Triclinic Al2TeSeAt2 from first principles

This crystal was modelled from AlSeAt (C2/m; itself a constructed crystal) by replacing 50% of the Se by Te in an ordered pattern.

r2SCAN+D3(BJ): meta-GGA DFT (our DFT code), gave the structure
HSE06+D3(BJ): hybrid DFT (VASP), relaxed for itself

Computing times, on virtual CPUs of a shared AMD EPYC server
Method | k-points | One run
r2SCAN+D3(BJ) (our DFT code) | 4×4×4 | 2 min on 2 CPUs
r2SCAN+D3(BJ) (VASP) | 4×4×4 | not given
r2SCAN+D4 (VASP) | 4×4×4 | not given
TASK (VASP) | 4×4×4 | not given
HISS (our DFT code) | 2×2×2 | 93 s on 2 CPUs
HSE06+D3(BJ) (VASP) | 2×2×2 | not given
One run is the wall time to compute the 12-atom cell from scratch, at fixed geometry with those k-points, plus any analysis of its bands, orbitals and charges, which differs between methods. Semilocal runs correct the energies, forces and stresses of HSE06+D3(BJ) (VASP) for a coarse k-mesh, and a single run's time leaves them out.

Spin-orbit coupling is left out of the properties listed below, though the crystal holds Te. Spin-orbit coupling splits the 6p bands of At by 2 eV or more, so the gaps, masses and densities of states of a method without it are rough. HSE06+D3(BJ) (VASP): In tests on layered crystals, this functional made a layer's own lattice about 1% too small, and put the layers about 3% too close. The HSE06+D3(BJ) k-mesh is coarse, which can put its gap about 0.05 eV off.

The crystal is triclinic (P-1). Its primitive cell in fractional coordinates:
a, b, c = 8.095, 8.102, 8.463 Å; α, β, γ = 61.52°, 117.05°, 105.02°
Al 0.6423 0.946 0.9432
Al 0.6376 0.4309 0.9499
Al 0.3577 0.554 0.0568
Al 0.3624 0.0691 0.0501
Te 0.2722 0.9102 0.8062
Te 0.7278 0.5898 0.1938
Se 0.2976 0.4024 0.8417
Se 0.7024 0.0976 0.1583
At 0.7908 0.1079 0.6884
At 0.7666 0.6037 0.6801
At 0.2092 0.3921 0.3116
At 0.2334 0.8963 0.3199

At 0 K, r2SCAN+D3(BJ) finds no imaginary vibration at the zone centre. Its r2SCAN+D3(BJ) energy of mixing from AlSeAt and AlTeAt in the C2/m structure is +3 meV/atom.

Property | Method and value
Band gap (eV) | r2SCAN+D3(BJ) gives 1.60, HSE06+D3(BJ) gives 1.94
Formation energy (eV/atom) | r2SCAN+D3(BJ) gives −0.773, HSE06+D3(BJ) gives −0.757
Volume per atom (Å³) | r2SCAN+D3(BJ) gives 36.15, HSE06+D3(BJ) gives 32.82
Harmonic-mean hole mass (m_e) | HSE06+D3(BJ) gives 0.50

In r2SCAN+D3(BJ) the gap is nearly direct in this ordered cell; the valence edge is mainly At p. rVV10 in our DFT code disagrees on the band gap, giving 1.04 eV. TASK in the program VASP disagrees on the band gap, giving 2.48 eV.